Relaxed surfaces of Ba3Ti3O8 (Cmcm)

Miller indices refer to the conventional cell with roughly a = 5.7 Å, b = 9.9 Å, c = 13.9 Å. A slab's termination, or an adsorbate's site, needn't be the most stable one. Unless it was free, the lattice is the bulk crystal's, which may come from another functional.

A (001) slab (12 Ba, 32 O and 12 Ti atoms, net moment 4 μB), relaxed in r2SCAN:
56
Lattice="5.7604 0 0 0.0559 9.9448 0 0 0 29.8509" pbc="T T F"
O 2.707 8.986 7.748
O 0.19 2.617 7.767
Ba 0.201 0.149 7.919
Ti 0.102 3.259 9.405
Ti 2.96 8.418 9.403
O 2.95 6.684 10.042
O 4.401 4.138 10.104
O 4.497 9.184 10.087
O 1.525 4.141 10.187
O 0.074 1.649 10.296
Ba 0.086 6.612 10.317
O 1.529 9.19 10.251
Ba 2.98 1.738 10.391
Ti 2.983 5.03 11.291
Ti 0.043 0.002 11.535
O 4.334 5.847 12.458
O 1.5 5.881 12.51
O 1.471 0.814 12.596
O 4.376 0.853 12.594
O 2.996 3.315 12.558
O 0.092 8.314 12.551
Ba 0.084 3.33 12.795
Ba 2.965 8.32 12.862
Ti 2.886 1.704 13.607
Ti 0.055 6.581 13.565
O 1.631 2.455 14.939
Ba 2.919 4.979 14.866
O 0.092 5.137 14.864
O 4.539 7.428 14.912
Ba 0.011 0.006 14.985
O 2.944 0.165 14.987
Ti 5.794 6.676 16.244
Ti 2.907 1.609 16.286
Ba 0.056 3.347 16.989
Ba 2.993 8.303 17.056
O 4.352 0.909 17.341
O 2.944 3.342 17.3
O 1.524 5.825 17.257
O 4.38 5.787 17.255
O 0.143 8.288 17.293
O 1.425 0.874 17.392
Ti 2.951 4.975 18.315
Ti 0.075 0.057 18.56
Ba 2.938 1.639 19.534
Ba 0.127 6.71 19.46
O 4.381 4.218 19.6
O 2.982 6.622 19.555
O 1.548 9.11 19.746
O 4.433 9.113 19.664
O 0.042 1.712 19.809
O 1.589 4.212 19.764
Ti 0.052 3.446 20.447
Ti 3.01 8.231 20.446
Ba 3.109 5.122 21.932
O 5.559 4.014 22.103
O 3.099 7.59 22.084

A (001) slab with H added as an adsorbate (24 Ba, 1 H, 64 O and 24 Ti atoms, net moment 7 μB), relaxed in r2SCAN with the first 62 atoms held:
113
Lattice="-5.7045 9.9448 0 -5.8163 -9.9448 0 0 0 29.8509" pbc="T T F"
O -5.626 -7.327 6.517
O -8.87 -0.959 6.498
O -3.109 -0.959 6.498
O -5.57 2.617 6.517
Ba -11.32 0.149 6.669
Ba -5.559 0.149 6.669
Ti -5.715 -6.686 8.155
Ti -8.617 -1.526 8.153
Ti -2.857 -1.526 8.153
Ti -5.659 3.259 8.155
O -8.627 -3.26 8.792
O -2.867 -3.26 8.792
O -7.08 -0.761 8.837
O -1.32 -0.761 8.837
O -7.176 -5.807 8.854
O -4.292 -5.804 8.937
O -7.12 4.138 8.854
O -4.236 4.141 8.937
O -5.742 -8.295 9.046
O -10.048 -0.754 9.001
O -4.287 -0.754 9.001
O -5.686 1.649 9.046
Ba -5.731 -3.333 9.067
Ba -8.541 1.738 9.141
Ba -2.781 1.738 9.141
Ba -5.675 6.612 9.067
Ti -8.594 -4.915 10.041
Ti -8.538 5.03 10.041
Ti -11.478 0.002 10.285
Ti -5.717 0.002 10.285
O -7.243 -4.098 11.208
O -7.187 5.847 11.208
O -4.316 -4.064 11.26
O -5.725 -1.631 11.301
O -10.049 0.814 11.346
O -4.289 0.814 11.346
O -7.145 0.853 11.344
O -1.384 0.853 11.344
O -8.525 3.315 11.308
O -2.765 3.315 11.308
O -4.26 5.881 11.26
O -5.669 8.314 11.301
Ba -5.732 -6.614 11.545
Ba -5.676 3.33 11.545
Ba -8.612 -1.625 11.612
Ba -2.852 -1.625 11.612
Ti -5.762 -3.363 12.315
Ti -5.706 6.581 12.315
Ti -8.634 1.704 12.357
Ti -2.874 1.704 12.357
Ba -8.658 -4.966 13.616
O -5.724 -4.808 13.614
Ba -8.602 4.979 13.616
O -5.668 5.137 13.614
O -7.038 -2.517 13.662
Ba -11.51 0.006 13.735
Ba -5.75 0.006 13.735
O -8.577 0.165 13.737
O -2.816 0.165 13.737
O -9.89 2.455 13.689
O -4.13 2.455 13.689
O -6.982 7.428 13.662
Ti -5.803 -3.265 15.006
Ti -2.872 1.613 15.031
Ti -5.734 6.677 15.005
Ti -8.64 1.598 15.057
Ba -5.742 -6.596 15.744
Ba -8.619 -1.632 15.82
Ba -2.837 -1.636 15.807
Ba -5.701 3.343 15.822
O -4.29 -4.085 15.944
O -7.199 -4.173 16.046
O -5.7 -1.651 16.032
O -2.752 3.335 16.016
O -8.544 3.36 15.996
O -7.147 5.802 15.994
O -4.231 5.822 15.99
O -5.636 8.292 16.038
O -4.301 0.835 16.105
O -10.087 0.89 16.114
O -7.166 0.901 16.086
O -1.384 0.888 16.095
Ti -8.583 4.98 17.031
Ti -2.878 4.935 17.091
Ti -5.796 -9.893 17.3
Ti -5.716 0.11 17.323
Ba -5.756 -3.219 18.223
O -4.332 -5.755 18.267
O -8.69 -3.334 18.316
O -2.919 -3.342 18.278
Ba -2.854 1.638 18.29
O -4.254 4.094 18.264
O -7.18 4.253 18.292
Ba -5.715 6.659 18.297
O -1.432 -0.861 18.412
O -7.199 -0.836 18.395
Ba -8.603 1.644 18.361
O -5.705 1.706 18.417
O -5.804 -8.24 18.539
O -7.297 -5.717 18.506
O -10.087 -0.816 18.451
O -4.316 -0.813 18.462
Ti -5.757 -6.493 19.162
Ti -8.637 -1.702 19.168
Ti -2.879 -1.728 19.179
Ti -5.86 3.475 19.275
H -7.261 2.724 20.367
O -5.506 4.672 20.576
Ba -2.945 -4.888 20.685
Ba -8.781 -4.757 20.662
O -5.488 -5.92 20.803
O -8.616 -2.294 20.816
O -2.878 -2.348 20.812

A (001) slab (24 Ba, 64 O and 24 Ti atoms, net moment 8 μB), relaxed in r2SCAN with the first 62 atoms held:
112
Lattice="-5.7045 9.9448 0 -5.8163 -9.9448 0 0 0 29.8509" pbc="T T F"
O -5.626 -7.327 6.517
O -8.87 -0.959 6.498
O -3.109 -0.959 6.498
O -5.57 2.617 6.517
Ba -11.32 0.149 6.669
Ba -5.559 0.149 6.669
Ti -5.715 -6.686 8.155
Ti -8.617 -1.526 8.153
Ti -2.857 -1.526 8.153
Ti -5.659 3.259 8.155
O -8.627 -3.26 8.792
O -2.867 -3.26 8.792
O -7.08 -0.761 8.837
O -1.32 -0.761 8.837
O -7.176 -5.807 8.854
O -4.292 -5.804 8.937
O -7.12 4.138 8.854
O -4.236 4.141 8.937
O -5.742 -8.295 9.046
O -10.048 -0.754 9.001
O -4.287 -0.754 9.001
O -5.686 1.649 9.046
Ba -5.731 -3.333 9.067
Ba -8.541 1.738 9.141
Ba -2.781 1.738 9.141
Ba -5.675 6.612 9.067
Ti -8.594 -4.915 10.041
Ti -8.538 5.03 10.041
Ti -11.478 0.002 10.285
Ti -5.717 0.002 10.285
O -7.243 -4.098 11.208
O -7.187 5.847 11.208
O -4.316 -4.064 11.26
O -5.725 -1.631 11.301
O -10.049 0.814 11.346
O -4.289 0.814 11.346
O -7.145 0.853 11.344
O -1.384 0.853 11.344
O -8.525 3.315 11.308
O -2.765 3.315 11.308
O -4.26 5.881 11.26
O -5.669 8.314 11.301
Ba -5.732 -6.614 11.545
Ba -5.676 3.33 11.545
Ba -8.612 -1.625 11.612
Ba -2.852 -1.625 11.612
Ti -5.762 -3.363 12.315
Ti -5.706 6.581 12.315
Ti -8.634 1.704 12.357
Ti -2.874 1.704 12.357
Ba -8.658 -4.966 13.616
O -5.724 -4.808 13.614
Ba -8.602 4.979 13.616
O -5.668 5.137 13.614
O -7.038 -2.517 13.662
Ba -11.51 0.006 13.735
Ba -5.75 0.006 13.735
O -8.577 0.165 13.737
O -2.816 0.165 13.737
O -9.89 2.455 13.689
O -4.13 2.455 13.689
O -6.982 7.428 13.662
Ti -5.798 -3.265 14.988
Ti -8.632 1.61 15.034
Ti -2.876 1.606 15.036
Ti -5.712 6.675 14.982
Ba -5.744 -6.605 15.735
Ba -5.692 3.346 15.735
Ba -8.617 -1.636 15.806
Ba -2.856 -1.64 15.797
O -4.253 -4.09 15.951
O -8.525 3.352 16.021
O -4.216 5.847 15.96
O -5.65 8.299 16.043
O -7.155 -4.178 16.068
O -5.712 -1.651 16.052
O -10.068 0.888 16.127
O -7.155 0.892 16.109
O -4.315 0.894 16.138
O -1.396 0.88 16.099
O -2.75 3.34 16.064
O -7.128 5.773 16.052
Ti -2.903 -4.959 17.031
Ti -8.649 -4.975 17.081
Ti -5.81 -9.893 17.286
Ti -5.747 0.047 17.305
O -4.381 -5.732 18.237
Ba -5.789 -3.238 18.222
Ba -5.742 6.722 18.2
O -8.702 -3.326 18.312
O -2.921 -3.335 18.296
Ba -8.61 1.626 18.279
Ba -2.845 1.629 18.288
O -4.315 4.203 18.315
O -1.469 -0.844 18.434
O -5.798 -8.231 18.52
O -10.11 -0.817 18.453
O -7.23 -0.849 18.453
O -4.351 -0.831 18.472
O -7.284 4.193 18.477
O -7.327 -5.717 18.629
O -5.75 1.705 18.571
Ti -5.748 -6.51 19.19
Ti -8.681 -1.712 19.196
Ti -2.904 -1.724 19.193
Ti -5.75 3.45 19.167
Ba -2.943 -4.847 20.682
Ba -3.073 5.145 20.678
O -5.317 -6.032 20.831
O -2.898 -2.365 20.832
O -8.74 -2.347 20.841
O -5.574 4.096 20.813

A (001) slab with N added as an adsorbate (24 Ba, 1 N, 64 O and 24 Ti atoms, net moment 7 μB), relaxed in r2SCAN with the first 62 atoms held:
113
Lattice="-5.7045 9.9448 0 -5.8163 -9.9448 0 0 0 29.8509" pbc="T T F"
O -5.626 -7.327 6.517
O -8.87 -0.959 6.498
O -3.109 -0.959 6.498
O -5.57 2.617 6.517
Ba -11.32 0.149 6.669
Ba -5.559 0.149 6.669
Ti -5.715 -6.686 8.155
Ti -8.617 -1.526 8.153
Ti -2.857 -1.526 8.153
Ti -5.659 3.259 8.155
O -8.627 -3.26 8.792
O -2.867 -3.26 8.792
O -7.08 -0.761 8.837
O -1.32 -0.761 8.837
O -7.176 -5.807 8.854
O -4.292 -5.804 8.937
O -7.12 4.138 8.854
O -4.236 4.141 8.937
O -5.742 -8.295 9.046
O -10.048 -0.754 9.001
O -4.287 -0.754 9.001
O -5.686 1.649 9.046
Ba -5.731 -3.333 9.067
Ba -8.541 1.738 9.141
Ba -2.781 1.738 9.141
Ba -5.675 6.612 9.067
Ti -8.594 -4.915 10.041
Ti -8.538 5.03 10.041
Ti -11.478 0.002 10.285
Ti -5.717 0.002 10.285
O -7.243 -4.098 11.208
O -7.187 5.847 11.208
O -4.316 -4.064 11.26
O -5.725 -1.631 11.301
O -10.049 0.814 11.346
O -4.289 0.814 11.346
O -7.145 0.853 11.344
O -1.384 0.853 11.344
O -8.525 3.315 11.308
O -2.765 3.315 11.308
O -4.26 5.881 11.26
O -5.669 8.314 11.301
Ba -5.732 -6.614 11.545
Ba -5.676 3.33 11.545
Ba -8.612 -1.625 11.612
Ba -2.852 -1.625 11.612
Ti -5.762 -3.363 12.315
Ti -5.706 6.581 12.315
Ti -8.634 1.704 12.357
Ti -2.874 1.704 12.357
Ba -8.658 -4.966 13.616
O -5.724 -4.808 13.614
Ba -8.602 4.979 13.616
O -5.668 5.137 13.614
O -7.038 -2.517 13.662
Ba -11.51 0.006 13.735
Ba -5.75 0.006 13.735
O -8.577 0.165 13.737
O -2.816 0.165 13.737
O -9.89 2.455 13.689
O -4.13 2.455 13.689
O -6.982 7.428 13.662
Ti -5.817 -3.272 15.017
Ti -2.879 1.616 15.044
Ti -5.747 6.683 15.025
Ti -8.699 1.594 15.12
Ba -5.762 -6.575 15.774
Ba -8.617 -1.644 15.832
Ba -2.86 -1.634 15.821
O -4.296 -4.09 15.938
Ba -5.706 3.349 15.911
O -7.212 5.813 15.925
O -7.188 -4.163 16.031
O -5.696 -1.667 16
O -8.575 3.347 15.952
O -2.731 3.341 15.979
O -4.235 5.822 15.974
O -5.646 8.296 16.02
O -4.32 0.848 16.089
O -10.08 0.871 16.115
O -7.179 0.901 16.075
O -1.391 0.889 16.099
Ti -2.926 4.92 17.129
Ti -8.564 4.978 17.057
Ti -5.819 -9.904 17.331
Ti -5.732 0.161 17.355
O -7.143 4.281 18.123
O -4.318 -5.76 18.222
O -2.93 -3.33 18.244
Ba -5.752 -3.236 18.249
O -4.15 4.079 18.194
O -8.685 -3.333 18.291
O -7.191 -0.844 18.341
Ba -2.859 1.666 18.32
O -7.263 -5.711 18.45
O -10.096 -0.811 18.441
O -4.341 -0.811 18.409
O -1.452 -0.837 18.417
O -5.677 1.666 18.376
Ba -5.751 6.62 18.406
O -5.81 -8.238 18.531
Ba -8.619 1.652 18.478
Ti -5.743 -6.48 19.148
Ti -8.633 -1.703 19.138
Ti -2.906 -1.727 19.161
Ti -6.091 3.484 19.504
O -7.529 2.835 20.394
N -5.572 4.882 20.472
Ba -3.024 5.207 20.705
O -5.524 -5.909 20.783
O -2.947 -2.273 20.8
O -8.577 -2.246 20.785
Ba -2.907 -4.906 20.981

A (001) slab with N added as an adsorbate (24 Ba, 1 N, 64 O and 24 Ti atoms, net moment 5 μB), relaxed in r2SCAN with the first 62 atoms held:
113
Lattice="-5.7045 9.9448 0 -5.8163 -9.9448 0 0 0 29.8509" pbc="T T F"
O -5.626 -7.327 6.517
O -8.87 -0.959 6.498
O -3.109 -0.959 6.498
O -5.57 2.617 6.517
Ba -11.32 0.149 6.669
Ba -5.559 0.149 6.669
Ti -5.715 -6.686 8.155
Ti -8.617 -1.526 8.153
Ti -2.857 -1.526 8.153
Ti -5.659 3.259 8.155
O -8.627 -3.26 8.792
O -2.867 -3.26 8.792
O -7.08 -0.761 8.837
O -1.32 -0.761 8.837
O -7.176 -5.807 8.854
O -4.292 -5.804 8.937
O -7.12 4.138 8.854
O -4.236 4.141 8.937
O -5.742 -8.295 9.046
O -10.048 -0.754 9.001
O -4.287 -0.754 9.001
O -5.686 1.649 9.046
Ba -5.731 -3.333 9.067
Ba -8.541 1.738 9.141
Ba -2.781 1.738 9.141
Ba -5.675 6.612 9.067
Ti -8.594 -4.915 10.041
Ti -8.538 5.03 10.041
Ti -11.478 0.002 10.285
Ti -5.717 0.002 10.285
O -7.243 -4.098 11.208
O -7.187 5.847 11.208
O -4.316 -4.064 11.26
O -5.725 -1.631 11.301
O -10.049 0.814 11.346
O -4.289 0.814 11.346
O -7.145 0.853 11.344
O -1.384 0.853 11.344
O -8.525 3.315 11.308
O -2.765 3.315 11.308
O -4.26 5.881 11.26
O -5.669 8.314 11.301
Ba -5.732 -6.614 11.545
Ba -5.676 3.33 11.545
Ba -8.612 -1.625 11.612
Ba -2.852 -1.625 11.612
Ti -5.762 -3.363 12.315
Ti -5.706 6.581 12.315
Ti -8.634 1.704 12.357
Ti -2.874 1.704 12.357
Ba -8.658 -4.966 13.616
O -5.724 -4.808 13.614
Ba -8.602 4.979 13.616
O -5.668 5.137 13.614
O -7.038 -2.517 13.662
Ba -11.51 0.006 13.735
Ba -5.75 0.006 13.735
O -8.577 0.165 13.737
O -2.816 0.165 13.737
O -9.89 2.455 13.689
O -4.13 2.455 13.689
O -6.982 7.428 13.662
Ti -5.77 -3.249 15.021
Ti -2.873 1.609 15.042
Ti -5.707 6.681 15.017
Ti -8.616 1.61 15.073
Ba -5.678 3.364 15.737
Ba -8.587 -1.628 15.831
Ba -2.825 -1.629 15.81
Ba -5.734 -6.597 15.867
O -4.215 -4.051 15.884
O -2.788 3.368 15.938
O -4.21 5.9 15.906
O -7.173 -4.166 16.036
O -5.673 -1.636 16.01
O -7.111 0.906 16.042
O -8.502 3.364 15.971
O -7.121 5.771 16.005
O -5.63 8.296 16.001
O -10.076 0.862 16.111
O -4.294 0.89 16.127
O -1.385 0.914 16.069
Ti -8.545 -5.025 17.103
Ti -2.91 -4.967 17.057
Ti -5.699 0.045 17.308
Ti -5.761 -9.757 17.363
O -4.373 -5.668 18.058
O -2.859 -3.305 18.223
O -4.35 4.235 18.168
Ba -5.682 6.733 18.223
O -7.482 -5.841 18.307
O -8.666 -3.326 18.287
O -1.42 -0.786 18.34
Ba -2.816 1.684 18.305
O -5.807 -8.24 18.389
Ba -5.727 -3.341 18.416
O -10.096 -0.817 18.418
O -7.182 -0.85 18.374
O -7.26 4.222 18.401
O -4.322 -0.82 18.455
Ba -8.541 1.644 18.462
O -5.704 1.717 18.527
Ti -8.628 -1.697 19.145
Ti -2.838 -1.709 19.136
Ti -5.727 3.485 19.102
Ti -5.317 -6.519 19.526
O -5.962 -5.016 20.426
N -9.644 2.901 20.43
Ba -8.499 -4.757 20.664
O -5.59 4.131 20.73
O -8.59 -2.272 20.787
O -2.74 -2.252 20.77
Ba -8.37 5.03 20.931

A (001) slab (24 Ba, 64 O and 24 Ti atoms, net moment 6 μB), relaxed in r2SCAN with the first 62 atoms held:
112
Lattice="-5.7045 9.9448 0 -5.8163 -9.9448 0 0 0 29.8509" pbc="T T F"
O -5.626 -7.327 6.517
O -8.87 -0.959 6.498
O -3.109 -0.959 6.498
O -5.57 2.617 6.517
Ba -11.32 0.149 6.669
Ba -5.559 0.149 6.669
Ti -5.715 -6.686 8.155
Ti -8.617 -1.526 8.153
Ti -2.857 -1.526 8.153
Ti -5.659 3.259 8.155
O -8.627 -3.26 8.792
O -2.867 -3.26 8.792
O -7.08 -0.761 8.837
O -1.32 -0.761 8.837
O -7.176 -5.807 8.854
O -4.292 -5.804 8.937
O -7.12 4.138 8.854
O -4.236 4.141 8.937
O -5.742 -8.295 9.046
O -10.048 -0.754 9.001
O -4.287 -0.754 9.001
O -5.686 1.649 9.046
Ba -5.731 -3.333 9.067
Ba -8.541 1.738 9.141
Ba -2.781 1.738 9.141
Ba -5.675 6.612 9.067
Ti -8.594 -4.915 10.041
Ti -8.538 5.03 10.041
Ti -11.478 0.002 10.285
Ti -5.717 0.002 10.285
O -7.243 -4.098 11.208
O -7.187 5.847 11.208
O -4.316 -4.064 11.26
O -5.725 -1.631 11.301
O -10.049 0.814 11.346
O -4.289 0.814 11.346
O -7.145 0.853 11.344
O -1.384 0.853 11.344
O -8.525 3.315 11.308
O -2.765 3.315 11.308
O -4.26 5.881 11.26
O -5.669 8.314 11.301
Ba -5.732 -6.614 11.545
Ba -5.676 3.33 11.545
Ba -8.612 -1.625 11.612
Ba -2.852 -1.625 11.612
Ti -5.762 -3.363 12.315
Ti -5.706 6.581 12.315
Ti -8.634 1.704 12.357
Ti -2.874 1.704 12.357
Ba -8.658 -4.966 13.616
O -5.724 -4.808 13.614
Ba -8.602 4.979 13.616
O -5.668 5.137 13.614
O -7.038 -2.517 13.662
Ba -11.51 0.006 13.735
Ba -5.75 0.006 13.735
O -8.577 0.165 13.737
O -2.816 0.165 13.737
O -9.89 2.455 13.689
O -4.13 2.455 13.689
O -6.982 7.428 13.662
Ti -5.797 -3.271 14.993
Ti -8.609 1.622 15.037
Ti -2.859 1.599 15.039
Ti -5.711 6.673 15.001
Ba -5.757 -6.602 15.747
Ba -5.712 3.355 15.739
Ba -8.582 -1.637 15.808
Ba -2.814 -1.648 15.808
O -7.184 -4.158 15.996
O -4.284 -4.128 16.006
O -5.664 -1.668 16.039
O -8.57 3.336 16.031
O -7.153 5.802 15.986
O -4.253 5.841 15.997
O -5.61 8.291 16.036
O -10.091 0.865 16.146
O -7.161 0.908 16.084
O -4.336 0.877 16.135
O -1.418 0.916 16.091
O -2.835 3.343 16.073
Ti -8.626 -4.984 17.097
Ti -8.567 4.986 17.057
Ti -11.439 0.06 17.32
Ti -5.682 0.064 17.31
Ba -5.676 -3.238 18.213
Ba -5.627 6.72 18.212
O -8.578 -3.323 18.313
O -2.838 -3.313 18.302
Ba -8.575 1.64 18.278
Ba -2.828 1.649 18.298
O -7.132 4.236 18.323
O -7.182 -5.73 18.384
O -7.131 -0.832 18.407
O -1.381 -0.824 18.417
O -4.214 -5.752 18.482
O -10.012 -0.833 18.512
O -4.267 -0.827 18.5
O -5.72 1.723 18.545
O -5.769 -8.234 18.579
O -4.174 4.231 18.602
Ti -5.738 -6.497 19.202
Ti -8.549 -1.709 19.199
Ti -2.806 -1.711 19.199
Ti -5.733 3.446 19.214
Ba -8.395 -4.803 20.697
Ba -8.475 5.111 20.688
O -2.73 -2.352 20.836
O -8.439 -2.343 20.84
O -5.907 -5.875 20.855
O -6.095 3.933 20.868
